Relaxed point defects in K2ZnGeO4 (Pca21)

Each is one defect in a periodic cell, named by the atoms that it adds and removes. Nearby atoms may have rearranged, and its site needn't be the most stable one. Unless it was free, the lattice is the bulk crystal's, which may come from another functional.

Ge in place of one O atom (Ge17K32O63Zn16, charge +3, atomic moments summing to 0.8 μB), loosely relaxed in r2SCAN:
128
Lattice="0 -11.0268 0 -11.0653 0 0 0 0 -15.8956" pbc="T T T"
Zn -3.186 -8.427 -15.851
Zn -8.187 -2.63 -15.865
Zn -2.67 -2.896 -15.815
O -10.662 -8.17 -15.461
K -4.677 -5.324 -15.474
O -6.433 -3.24 -15.183
O -0.922 -2.314 -15.218
O -5.156 -8.484 -15.134
Zn -6.852 -7.356 -15.143
O -2.126 -7.905 -14.285
O -9.259 -2.204 -14.305
O -3.741 -3.073 -14.185
K -8.191 -10.814 -13.861
Ge -0.467 -8.373 -13.88
Ge -10.915 -2.725 -13.87
K -2.675 -0.379 -13.894
K -8.23 -4.857 -13.79
Ge -5.454 -2.724 -13.803
O -10.989 -4.484 -13.644
O -0.34 -10.072 -13.493
K -2.425 -5.411 -13.479
O -5.73 -1.007 -13.505
O -6.11 -6.648 -13.435
Ge -5.05 -8.147 -13.334
O -10.91 -7.375 -12.566
O -5.997 -9.29 -12.383
O -0.304 -1.911 -12.361
O -5.847 -3.631 -12.317
Zn -10.908 -5.494 -11.964
Zn -11.013 -0.059 -11.852
K -8.263 -7.951 -11.799
Zn -5.641 -5.467 -11.797
Zn -5.471 -0.071 -11.819
K -8.226 -2.383 -11.673
K -2.484 -8.619 -11.558
K -2.735 -2.872 -11.638
O -9.175 -10.579 -11.452
O -3.899 -6.211 -11.33
O -3.621 -0.324 -11.311
O -9.252 -4.849 -11.237
O -1.331 -5.023 -10.807
O -1.079 -10.533 -10.374
O -6.801 -6.12 -10.42
O -6.664 -0.543 -10.391
Ge -8.22 -10.81 -9.976
Ge -2.752 -5.761 -10.03
K -10.823 -8.283 -9.902
K -10.949 -2.854 -9.866
K -5.409 -8.334 -9.829
Ge -8.256 -5.283 -9.839
Ge -2.633 -0.19 -9.841
K -5.374 -2.729 -9.744
O -7.854 -9.231 -9.283
O -2.189 -7.247 -9.247
O -2.272 -1.775 -9.136
O -7.697 -3.81 -9.03
O -3.444 -4.606 -8.889
O -9.031 -0.907 -8.884
O -9.105 -6.367 -8.736
O -3.368 -10.14 -8.649
K -5.75 -5.492 -7.988
K -5.819 -10.98 -7.888
Zn -2.913 -8.408 -7.864
Zn -8.531 -8.048 -7.915
K -0.407 -5.553 -7.934
Zn -8.465 -2.462 -7.864
K -0.213 -0.095 -7.941
Zn -2.926 -3.033 -7.803
O -10.242 -8.82 -7.319
O -4.662 -7.75 -7.288
O -10.172 -3.234 -7.244
O -4.576 -2.227 -7.116
O -7.392 -7.876 -6.387
O -1.781 -3.578 -6.32
O -7.372 -1.983 -6.348
O -1.86 -8.423 -6.24
K -8.469 -5.185 -6.17
K -3 -0.147 -6.041
K -8.592 -10.634 -5.92
Ge -0.124 -8.299 -5.924
Ge -5.714 -8.223 -5.943
Ge -0.197 -2.854 -5.916
Ge -5.779 -2.616 -5.87
K -3.263 -5.807 -5.828
O -10.672 -6.618 -5.581
O -5.837 -4.368 -5.63
O -0.303 -1.129 -5.579
O -5.381 -9.915 -5.528
O -10.763 -9.247 -4.488
O -5.355 -7.259 -4.5
O -10.783 -3.656 -4.382
Zn -0.322 -5.43 -4.327
O -5.413 -1.821 -4.321
K -8.547 -7.826 -4.034
Zn -5.802 -5.442 -4.013
Zn -0.215 -0.028 -3.995
Zn -5.753 -10.978 -3.933
K -3.142 -8.603 -3.929
K -2.903 -2.713 -3.949
K -8.359 -2.666 -3.798
O -7.538 -10.291 -3.373
O -7.636 -5.269 -3.293
O -2.028 -0.011 -3.306
O -1.584 -6.164 -3.184
O -4.203 -4.89 -3.033
O -10.083 -0.525 -2.54
O -4.645 -10.482 -2.395
Ge -8.481 -10.993 -2.075
K -0.596 -8.454 -2.102
K -5.862 -8.22 -2.112
Ge -2.935 -5.697 -2.119
K -5.577 -2.929 -1.885
K -0.197 -2.825 -1.889
Ge -3.077 -0.096 -1.889
Ge -8.117 -5.525 -1.62
O -3.427 -7.26 -1.454
O -9.213 -7.013 -1.52
O -3.249 -1.775 -1.366
O -7.657 -1.318 -1.3
O -9.01 -4.17 -0.939
O -2.391 -4.635 -0.805
O -8.665 -9.796 -0.707
O -6.737 -6.073 -0.677
O -2.504 -10.148 -0.511
Ge -8.929 -8.121 -0.08
K -0.112 -5.567 -0.119
K -5.671 -0.026 -0.036
K -0.009 -0.006 -0.041

Ge in place of one O atom (Ge17K32O63Zn16, charge -1, atomic moments summing to 0.6 μB), relaxed in r2SCAN:
128
Lattice="0 -11.0268 0 -11.0653 0 0 0 0 -15.8956" pbc="T T T"
K -10.873 -5.513 -15.876
K -5.274 -0.064 -15.888
K -10.859 -10.811 -15.773
Zn -2.742 -8.545 -15.838
Zn -2.612 -2.977 -15.797
Zn -8.151 -2.49 -15.841
O -6.418 -8.811 -15.293
O -6.387 -3.184 -15.252
O -1.119 -7.74 -15.195
O -0.916 -2.15 -15.195
O -3.815 -9.004 -14.307
O -9.258 -2.236 -14.255
O -3.692 -3.123 -14.188
K -8.027 -10.693 -13.925
Ge -5.431 -8.378 -13.888
Ge -9.007 -7.501 -13.923
K -2.64 -5.832 -13.899
K -2.683 -0.403 -13.886
Ge -5.397 -2.771 -13.837
Ge -10.951 -2.645 -13.835
Ge -0.159 -8.191 -13.736
K -8.049 -4.731 -13.712
O -5.421 -6.627 -13.597
O -0.183 -4.36 -13.529
O -5.712 -1.064 -13.476
O -0.613 -9.896 -13.364
O -5.855 -3.714 -12.398
O -5.805 -9.199 -12.334
O -0.784 -7.197 -12.343
O -0.233 -1.777 -12.323
Zn -5.433 -5.587 -11.963
Zn -10.969 -5.513 -11.95
Zn -11.033 -10.928 -11.867
K -2.794 -8.705 -11.819
K -2.529 -3.094 -11.753
K -8.201 -2.312 -11.751
Zn -5.451 -0.026 -11.844
O -3.67 -6.05 -11.282
O -3.659 -0.553 -11.278
O -9.192 -10.535 -11.246
K -7.937 -8.107 -11.229
O -9.264 -4.78 -11.242
O -6.633 -5.984 -10.483
O -1.131 -10.46 -10.365
O -1.093 -4.971 -10.429
O -6.661 -0.591 -10.408
K -10.909 -8.22 -9.992
Ge -2.59 -5.768 -9.917
Ge -8.164 -5.248 -9.941
K -10.823 -2.772 -9.853
K -5.284 -2.832 -9.914
Ge -2.627 -0.237 -9.873
Ge -8.174 -10.877 -9.832
K -5.201 -8.23 -9.81
O -2.142 -1.786 -9.163
O -2.164 -7.309 -9.14
O -7.658 -3.796 -9.061
O -7.64 -9.417 -8.964
O -8.923 -6.466 -8.888
O -3.41 -10.201 -8.686
O -3.353 -4.712 -8.706
O -8.982 -0.939 -8.704
K -0.182 -5.605 -7.963
K -5.738 -5.479 -7.949
Zn -2.868 -3.03 -7.872
K -5.736 -0.033 -7.898
K -0.253 -0.027 -7.888
Zn -2.862 -8.529 -7.813
Zn -8.444 -8.043 -7.838
Zn -8.426 -2.566 -7.787
O -10.165 -8.773 -7.267
O -4.596 -2.29 -7.323
O -4.567 -7.725 -7.229
O -10.12 -3.362 -7.194
O -7.307 -7.709 -6.308
O -1.786 -3.189 -6.276
O -7.269 -2.246 -6.275
O -1.781 -8.827 -6.241
K -8.47 -10.692 -6.045
K -2.946 -5.822 -5.965
K -8.492 -5.216 -5.961
K -2.988 -0.369 -5.963
Ge -0.107 -8.348 -5.865
Ge -5.636 -8.17 -5.885
Ge -0.098 -2.828 -5.86
Ge -5.589 -2.724 -5.917
O -5.414 -9.901 -5.584
O -10.955 -6.613 -5.578
O -5.336 -4.445 -5.601
O -10.803 -1.116 -5.558
O -5.089 -1.807 -4.484
O -10.714 -9.234 -4.397
O -5.243 -7.292 -4.393
O -10.826 -3.707 -4.356
Zn -5.635 -0.002 -4.006
Zn -0.132 -5.571 -3.944
Zn -5.665 -5.438 -3.939
K -8.522 -2.362 -3.917
Zn -0.084 -0.057 -3.938
K -2.914 -8.595 -3.789
K -8.391 -7.97 -3.814
K -2.843 -3.117 -3.801
O -7.498 -10.769 -3.524
O -7.461 -4.774 -3.528
O -1.91 -0.545 -3.481
O -1.937 -6.035 -3.384
O -4.44 -10.55 -2.55
O -9.938 -6.041 -2.552
O -4.442 -4.904 -2.514
O -10.026 -0.575 -2.424
Ge -8.397 -5.274 -2.103
Ge -8.461 -10.851 -2.035
K -5.715 -8.378 -1.977
Ge -2.962 -5.725 -1.969
K -5.759 -2.677 -2.003
Ge -2.897 -0.248 -2.042
K -0.19 -8.25 -1.875
K -0.182 -2.814 -1.854
O -8.776 -9.227 -1.454
O -7.435 -6.521 -1.314
O -3.444 -7.265 -1.248
O -3.323 -1.775 -1.249
O -8.843 -3.852 -1.136
O -2.114 -10.128 -0.95
O -2.164 -4.654 -0.797
O -7.671 -0.823 -0.802
Zn -8.139 -7.939 -0.118
K -5.411 -5.554 -0.042

Ge in place of one K atom (Ge17K31O64Zn16, charge +3), relaxed in r2SCAN:
128
Lattice="0 -11.0268 0 -11.0653 0 0 0 0 -15.8956" pbc="T T T"
K -5.29 -5.522 -15.887
K -10.739 -5.411 -15.861
Zn -2.774 -3.045 -15.881
Ge -0.373 -0.063 -15.871
Zn -2.656 -8.428 -15.798
Zn -8.051 -7.914 -15.809
K -5.278 -0.023 -15.832
Zn -8.14 -2.535 -15.744
O -0.915 -7.691 -15.417
O -0.768 -1.746 -15.288
O -6.415 -8.766 -15.169
O -6.384 -3.237 -15.209
O -11.017 -10.134 -14.411
O -3.691 -8.915 -14.292
O -9.239 -7.786 -14.303
O -3.646 -3.096 -14.209
Ge -10.918 -8.248 -14.138
O -9.244 -2.386 -14.143
K -8.107 -10.701 -13.867
K -2.63 -5.812 -13.884
K -7.935 -5.199 -13.9
Ge -5.341 -8.359 -13.823
Ge -5.377 -2.781 -13.819
Ge -10.946 -2.592 -13.814
O -5.461 -6.616 -13.552
O -0.387 -4.268 -13.595
K -2.778 -0.426 -13.635
O -5.656 -1.069 -13.483
O -0.355 -7.543 -12.59
O -5.75 -3.736 -12.376
O -0.453 -1.7 -12.407
O -5.718 -9.196 -12.305
Zn -10.987 -5.596 -12.063
Zn -5.398 -5.593 -11.882
K -8.11 -7.978 -11.811
K -8.064 -2.51 -11.75
Zn -5.476 -0.042 -11.83
K -2.723 -8.562 -11.722
K -2.636 -3.18 -11.677
Zn -10.939 -0.108 -11.591
O -9.177 -5.147 -11.503
O -9.213 -10.454 -11.381
O -3.606 -6.035 -11.297
O -3.727 -0.625 -11.202
O -1.212 -10.408 -10.491
O -6.645 -6.091 -10.484
O -1.03 -5.152 -10.533
O -6.716 -0.59 -10.455
Ge -8.193 -5.349 -10.021
Ge -8.205 -10.819 -9.935
K -10.846 -8.228 -9.922
Ge -2.565 -5.798 -9.893
K -10.808 -2.934 -9.896
K -5.328 -2.795 -9.854
Ge -2.645 -0.262 -9.861
K -5.305 -8.279 -9.782
O -7.82 -3.77 -9.306
O -7.721 -9.298 -9.183
O -2.053 -1.792 -9.197
O -2.167 -7.343 -9.123
O -8.983 -6.413 -8.854
O -9.051 -0.907 -8.855
O -3.253 -4.681 -8.701
O -3.377 -10.245 -8.638
K -5.795 -10.987 -7.926
Zn -8.436 -8.025 -7.901
K -0.196 -5.582 -7.928
K -5.732 -5.488 -7.937
Zn -2.847 -2.956 -7.86
Zn -8.448 -2.541 -7.926
K -0.275 -0.087 -7.856
Zn -2.844 -8.564 -7.784
O -10.105 -8.839 -7.257
O -10.151 -3.287 -7.275
O -4.578 -2.22 -7.28
O -4.54 -7.805 -7.137
O -7.307 -7.622 -6.382
O -7.298 -2.317 -6.381
O -1.72 -8.94 -6.232
O -1.782 -3.035 -6.241
K -8.439 -10.714 -5.988
K -2.917 -5.778 -6.031
K -8.485 -5.158 -5.975
Ge -0.065 -8.373 -5.896
Ge -5.702 -8.167 -5.851
Ge -0.064 -2.823 -5.877
Ge -5.619 -2.674 -5.914
K -3.171 -0.304 -5.928
O -10.938 -6.65 -5.57
O -5.695 -9.906 -5.456
O -5.278 -4.377 -5.548
O -10.665 -1.146 -5.456
O -10.665 -9.236 -4.384
O -10.728 -3.762 -4.433
O -5.262 -1.73 -4.433
O -5.315 -7.306 -4.347
Zn -0.286 -10.961 -4.196
K -8.448 -2.451 -3.962
K -2.959 -8.464 -3.881
K -8.382 -7.876 -3.895
Zn -0.068 -5.588 -3.947
Zn -5.599 -5.43 -3.938
K -2.994 -3.144 -3.899
Zn -5.815 -10.982 -3.846
O -1.91 -5.933 -3.423
O -7.405 -4.95 -3.391
O -1.828 -0.618 -3.356
O -7.747 -11.019 -3.207
O -4.349 -10.418 -2.488
O -9.923 -6.006 -2.479
O -4.416 -4.948 -2.434
K -0.072 -8.257 -1.983
Ge -2.882 -5.712 -1.974
Ge -8.43 -5.187 -1.974
K -5.886 -2.75 -1.986
K -0.22 -2.798 -2.049
Ge -2.916 -0.299 -2.017
K -5.744 -8.179 -1.89
Ge -8.502 -10.728 -1.627
O -8.547 -8.995 -1.431
O -10.359 -0.124 -1.401
O -3.285 -7.319 -1.309
O -8.859 -3.58 -1.313
O -3.414 -1.796 -1.266
O -2.096 -4.653 -0.759
O -1.935 -10.415 -0.672
O -7.703 -6.154 -0.675
O -7.743 -0.709 -0.427

Ge in place of one K atom (Ge17K31O64Zn16, charge +1), loosely relaxed in r2SCAN:
128
Lattice="0 -11.0268 0 -11.0653 0 0 0 0 -15.8956" pbc="T T T"
K -10.806 -5.546 -15.88
K -5.317 -5.509 -15.886
Zn -2.67 -8.514 -15.799
Zn -8.162 -8.059 -15.81
Zn -2.681 -2.965 -15.802
Zn -8.191 -2.512 -15.825
K -5.366 -0.064 -15.837
Ge -0.351 -0.012 -15.604
O -0.907 -7.829 -15.352
O -6.426 -3.207 -15.241
O -6.481 -8.832 -15.139
O -0.971 -1.829 -15.09
O -3.748 -8.78 -14.24
O -9.303 -8.012 -14.237
O -3.721 -3.058 -14.205
O -9.3 -2.352 -14.222
K -8.208 -10.744 -13.993
K -8.036 -5.181 -13.958
Ge -11.017 -8.303 -13.948
K -2.624 -5.848 -13.949
O -0.361 -10.096 -13.752
Ge -5.424 -8.339 -13.809
Ge -5.45 -2.769 -13.825
Ge -10.982 -2.631 -13.789
O -0.35 -4.334 -13.606
K -2.905 -0.346 -13.639
O -5.661 -6.605 -13.537
O -5.745 -1.058 -13.466
O -0.399 -7.379 -12.505
O -5.859 -3.725 -12.394
O -5.742 -9.179 -12.274
O -0.302 -1.812 -12.276
Zn -10.997 -5.495 -12.014
Zn -11.047 -10.977 -11.888
Zn -5.435 -5.565 -11.894
K -8.115 -7.953 -11.797
K -8.169 -2.442 -11.782
Zn -5.535 -0.029 -11.817
K -2.743 -8.522 -11.735
K -2.619 -3.116 -11.704
O -9.156 -5.128 -11.472
O -9.253 -10.478 -11.368
O -3.59 -5.941 -11.404
O -3.779 -0.628 -11.17
O -1.236 -10.387 -10.548
O -1.038 -5.028 -10.484
O -6.624 -6.037 -10.436
O -6.75 -0.577 -10.428
Ge -2.594 -5.722 -9.957
Ge -8.173 -5.284 -9.99
Ge -8.244 -10.792 -9.927
K -10.864 -8.184 -9.94
K -5.336 -2.763 -9.891
Ge -2.653 -0.213 -9.873
K -5.329 -8.25 -9.78
K -10.796 -2.799 -9.808
O -7.818 -3.684 -9.309
O -7.753 -9.238 -9.234
O -2.225 -7.286 -9.215
O -2.061 -1.709 -9.129
O -8.93 -6.323 -8.779
O -3.362 -4.608 -8.819
O -3.384 -10.169 -8.664
O -8.995 -0.83 -8.724
K -5.795 -10.98 -7.901
K -0.264 -10.979 -7.932
Zn -8.438 -7.999 -7.904
K -0.22 -5.55 -7.914
K -5.735 -5.396 -7.932
Zn -2.849 -2.968 -7.872
Zn -8.397 -2.505 -7.859
Zn -2.885 -8.471 -7.825
O -10.172 -8.711 -7.342
O -4.565 -2.221 -7.287
O -4.573 -7.669 -7.197
O -10.045 -3.327 -7.176
O -1.768 -8.675 -6.254
O -7.311 -7.81 -6.335
O -1.732 -3.332 -6.336
O -7.255 -2.229 -6.31
K -8.509 -10.673 -5.99
K -2.941 -0.278 -5.965
Ge -0.062 -8.292 -5.907
Ge -5.631 -8.166 -5.863
K -2.911 -5.825 -5.929
K -8.439 -5.205 -5.919
Ge -0.084 -2.845 -5.876
Ge -5.572 -2.644 -5.887
O -10.854 -6.576 -5.552
O -10.965 -1.102 -5.595
O -5.314 -9.877 -5.503
O -5.327 -4.369 -5.538
O -10.61 -9.243 -4.502
O -5.311 -7.278 -4.354
O -5.091 -1.732 -4.437
O -10.8 -3.674 -4.34
Zn -0.033 -0.027 -3.984
Zn -5.603 -10.953 -3.894
K -8.359 -7.952 -3.858
Zn -0.041 -5.555 -3.917
Zn -5.591 -5.41 -3.908
K -2.849 -3.118 -3.892
K -8.465 -2.397 -3.855
K -2.966 -8.556 -3.843
O -7.471 -10.769 -3.422
O -1.891 -0.148 -3.385
O -1.854 -5.989 -3.328
O -7.376 -4.908 -3.297
O -9.893 -6.111 -2.499
O -4.373 -4.93 -2.447
O -10.037 -0.505 -2.433
O -4.409 -10.471 -2.328
Ge -8.484 -10.815 -1.953
K -0.114 -8.408 -2.005
K -5.749 -2.695 -1.99
K -5.793 -8.239 -1.877
Ge -2.879 -5.729 -1.917
Ge -8.435 -5.275 -1.928
K -0.225 -2.745 -1.89
Ge -2.878 -0.244 -1.947
O -8.667 -9.137 -1.429
O -3.161 -1.904 -1.435
O -3.344 -7.317 -1.246
O -8.964 -3.749 -1.19
O -7.708 -6.305 -0.673
O -7.725 -0.807 -0.719
O -2.156 -4.696 -0.645
O -2.114 -10.443 -0.468

Ge in place of one K atom (Ge17K31O64Zn16, charge +2, atomic moments summing to 0.8 μB), loosely relaxed in r2SCAN:
128
Lattice="0 -11.0268 0 -11.0653 0 0 0 0 -15.8956" pbc="T T T"
K -5.307 -5.501 -15.88
Zn -2.693 -2.984 -15.853
K -5.399 -0.055 -15.87
Ge -0.298 -0.052 -15.852
Zn -2.631 -8.491 -15.793
Zn -8.119 -7.974 -15.803
K -10.741 -5.487 -15.822
Zn -8.162 -2.522 -15.777
O -0.897 -7.766 -15.353
O -0.82 -1.818 -15.304
O -6.449 -8.772 -15.158
O -6.393 -3.198 -15.237
O -3.717 -8.888 -14.282
O -9.271 -7.877 -14.257
O -3.667 -3.082 -14.22
O -9.272 -2.472 -14.18
O -0.166 -10.121 -13.959
Ge -10.965 -8.279 -13.995
K -8.151 -10.693 -13.887
K -2.646 -5.83 -13.915
K -7.956 -5.194 -13.897
Ge -5.367 -8.351 -13.823
Ge -5.394 -2.764 -13.833
Ge -10.983 -2.633 -13.842
K -2.812 -0.39 -13.673
O -0.423 -4.307 -13.592
O -5.493 -6.606 -13.542
O -5.694 -1.054 -13.488
O -0.373 -7.441 -12.504
O -5.793 -3.723 -12.399
O -0.427 -1.734 -12.42
O -5.738 -9.177 -12.295
Zn -11.006 -5.529 -12.013
Zn -11.01 -10.973 -11.933
Zn -5.407 -5.568 -11.881
K -8.123 -7.958 -11.787
K -8.106 -2.476 -11.775
Zn -5.507 -0.028 -11.834
K -2.743 -8.51 -11.72
K -2.632 -3.148 -11.706
O -9.174 -5.116 -11.482
O -9.247 -10.458 -11.387
O -3.592 -5.941 -11.305
O -3.76 -0.63 -11.212
O -1.21 -10.406 -10.598
O -6.641 -6.055 -10.466
O -1.027 -5.046 -10.475
O -6.747 -0.573 -10.456
Ge -8.193 -5.315 -10.002
Ge -8.24 -10.792 -9.944
K -10.852 -8.252 -9.894
Ge -2.562 -5.732 -9.884
K -10.801 -2.785 -9.918
K -5.329 -2.768 -9.872
Ge -2.627 -0.232 -9.917
K -5.32 -8.255 -9.787
O -7.819 -3.731 -9.299
O -7.75 -9.251 -9.222
O -2.171 -7.299 -9.157
O -2.061 -1.749 -9.197
O -8.971 -6.373 -8.819
O -9.019 -0.845 -8.78
O -3.348 -10.201 -8.693
O -3.265 -4.649 -8.668
K -5.775 -10.959 -7.955
Zn -8.442 -8.015 -7.888
K -5.734 -5.458 -7.924
K -0.194 -5.527 -7.903
Zn -2.845 -2.912 -7.855
Zn -8.443 -2.514 -7.909
Zn -2.84 -8.527 -7.816
K -0.282 -0.088 -7.822
O -4.585 -2.192 -7.28
O -10.103 -8.843 -7.243
O -4.545 -7.782 -7.171
O -10.161 -3.216 -7.25
O -7.291 -7.622 -6.379
O -7.294 -2.345 -6.354
O -1.737 -8.841 -6.246
O -1.783 -2.999 -6.228
K -8.45 -10.722 -5.979
K -2.909 -5.79 -6.004
K -8.487 -5.146 -5.978
Ge -0.059 -8.38 -5.872
Ge -5.678 -8.164 -5.864
Ge -5.602 -2.664 -5.904
K -3.088 -0.282 -5.922
Ge -0.068 -2.777 -5.836
O -10.877 -6.654 -5.562
O -5.639 -9.905 -5.484
O -5.254 -4.368 -5.536
O -10.689 -1.115 -5.353
O -10.673 -9.243 -4.371
O -5.27 -7.314 -4.359
O -10.742 -3.77 -4.421
O -5.228 -1.727 -4.428
Zn -5.763 -10.966 -3.857
Zn -0.12 -11.019 -3.871
K -8.397 -7.867 -3.911
Zn -0.067 -5.603 -3.948
Zn -5.572 -5.443 -3.94
K -2.965 -3.112 -3.862
K -8.444 -2.463 -3.936
K -2.93 -8.527 -3.849
O -1.895 -5.981 -3.387
O -7.396 -5.032 -3.385
O -1.924 -0.471 -3.396
O -7.686 -11.001 -3.274
O -9.942 -6.008 -2.458
O -4.407 -10.411 -2.42
O -4.401 -4.956 -2.433
K -0.102 -8.257 -1.962
Ge -8.429 -5.224 -1.963
K -0.207 -2.865 -2.007
K -5.867 -2.763 -2.001
Ge -2.941 -0.276 -1.987
K -5.766 -8.158 -1.876
Ge -2.874 -5.72 -1.944
O -10.38 -0.197 -1.863
Ge -8.576 -10.744 -1.757
O -8.592 -9.014 -1.463
O -8.823 -3.598 -1.348
O -3.409 -1.814 -1.291
O -3.295 -7.308 -1.248
O -2.092 -4.646 -0.74
O -1.963 -10.43 -0.633
O -7.74 -6.189 -0.64
O -7.892 -0.686 -0.47

Ge in place of one Zn atom (Ge17K32O64Zn15, charge +2), relaxed in r2SCAN:
128
Lattice="0 -11.0268 0 -11.0653 0 0 0 0 -15.8956" pbc="T T T"
K -10.855 -10.928 -15.885
K -5.329 -5.547 -15.891
Zn -2.681 -8.517 -15.816
Zn -8.166 -8.068 -15.822
K -10.872 -5.525 -15.833
Zn -2.672 -2.99 -15.84
Zn -8.19 -2.529 -15.804
O -6.442 -8.785 -15.21
O -0.906 -7.885 -15.15
O -6.503 -3.295 -15.165
O -1.001 -2.135 -15.131
O -3.751 -3.263 -14.26
O -3.735 -8.713 -14.207
O -9.252 -8.019 -14.174
O -9.306 -2.196 -14.209
K -2.784 -0.33 -14.052
K -7.981 -10.729 -14.003
K -8.067 -5.246 -13.955
K -2.636 -5.852 -13.949
Ge -10.97 -2.65 -13.865
Ge -5.43 -8.323 -13.829
Ge -10.949 -8.234 -13.775
Ge -5.422 -2.831 -13.838
O -5.634 -1.089 -13.556
O -5.71 -6.604 -13.507
O -0.227 -10.02 -13.354
O -0.237 -4.318 -13.428
O -5.833 -9.228 -12.346
O -0.293 -7.351 -12.309
O -5.797 -3.694 -12.331
O -0.242 -1.666 -12.301
Ge -10.974 -10.993 -11.904
Zn -5.434 -5.557 -11.884
Zn -10.965 -5.47 -11.862
Zn -5.431 -0.052 -11.931
K -8.106 -7.909 -11.768
K -2.626 -3.143 -11.818
K -8.109 -2.524 -11.796
K -2.701 -8.551 -11.732
O -9.287 -10.664 -11.444
O -3.596 -5.966 -11.37
O -9.124 -5.085 -11.391
O -3.566 -0.472 -11.426
O -0.98 -10.533 -10.565
O -6.7 -0.549 -10.511
O -6.609 -6.06 -10.409
O -1.077 -4.971 -10.413
Ge -2.594 -0.271 -9.981
Ge -8.2 -10.851 -9.936
K -5.331 -8.279 -9.858
Ge -2.615 -5.716 -9.918
Ge -8.144 -5.307 -9.924
K -10.843 -8.143 -9.788
K -10.765 -2.861 -9.804
K -5.326 -2.799 -9.848
O -7.877 -9.235 -9.338
O -2.102 -1.792 -9.263
O -2.197 -7.283 -9.204
O -7.757 -3.721 -9.234
O -3.249 -10.147 -8.841
O -9.02 -0.895 -8.823
O -8.933 -6.361 -8.738
O -3.385 -4.64 -8.741
K -5.685 -10.937 -7.954
Zn -8.443 -8.044 -7.855
K -5.756 -5.481 -7.902
K -0.253 -5.538 -7.858
Zn -2.856 -2.974 -7.863
K -0.278 -0.04 -7.862
Zn -2.862 -8.473 -7.833
Zn -8.407 -2.531 -7.841
O -10.132 -8.825 -7.257
O -4.601 -7.778 -7.284
O -4.551 -2.181 -7.271
O -10.089 -3.307 -7.222
O -1.762 -8.789 -6.288
O -7.312 -7.816 -6.319
O -1.75 -3.224 -6.304
O -7.268 -2.168 -6.338
K -8.474 -10.688 -5.909
Ge -0.081 -8.359 -5.872
Ge -5.626 -8.201 -5.892
K -2.99 -5.802 -5.934
K -8.483 -5.219 -5.921
Ge -0.068 -2.83 -5.866
Ge -5.602 -2.637 -5.905
K -2.952 -0.319 -5.88
O -5.359 -9.922 -5.571
O -5.391 -4.367 -5.578
O -10.85 -1.11 -5.555
O -10.872 -6.639 -5.549
O -10.727 -9.252 -4.399
O -5.223 -7.263 -4.44
O -10.746 -3.729 -4.387
O -5.184 -1.772 -4.414
Zn -5.622 -10.965 -3.941
Zn -0.088 -5.575 -3.934
Zn -5.63 -5.416 -3.944
K -8.441 -2.435 -3.851
Zn -0.078 -0.066 -3.934
K -2.922 -8.568 -3.842
K -8.448 -7.939 -3.819
K -2.901 -3.08 -3.833
O -7.433 -10.528 -3.372
O -1.915 -6.001 -3.402
O -1.893 -0.509 -3.384
O -7.444 -5.007 -3.333
O -4.413 -10.429 -2.509
O -9.983 -6.089 -2.459
O -4.426 -4.936 -2.483
O -9.964 -0.588 -2.472
Ge -8.464 -10.816 -1.964
K -0.265 -8.298 -1.953
K -5.76 -8.212 -1.957
Ge -2.915 -5.717 -1.972
Ge -2.924 -0.212 -1.982
Ge -8.487 -5.294 -1.93
K -0.255 -2.774 -1.928
K -5.784 -2.736 -1.939
O -8.923 -9.263 -1.236
O -3.348 -7.267 -1.223
O -8.966 -3.762 -1.169
O -3.391 -1.757 -1.242
O -2.172 -10.198 -0.756
O -2.131 -4.67 -0.766
O -7.74 -6.339 -0.702
O -7.706 -0.834 -0.743
K -5.339 -0.02 -0.057
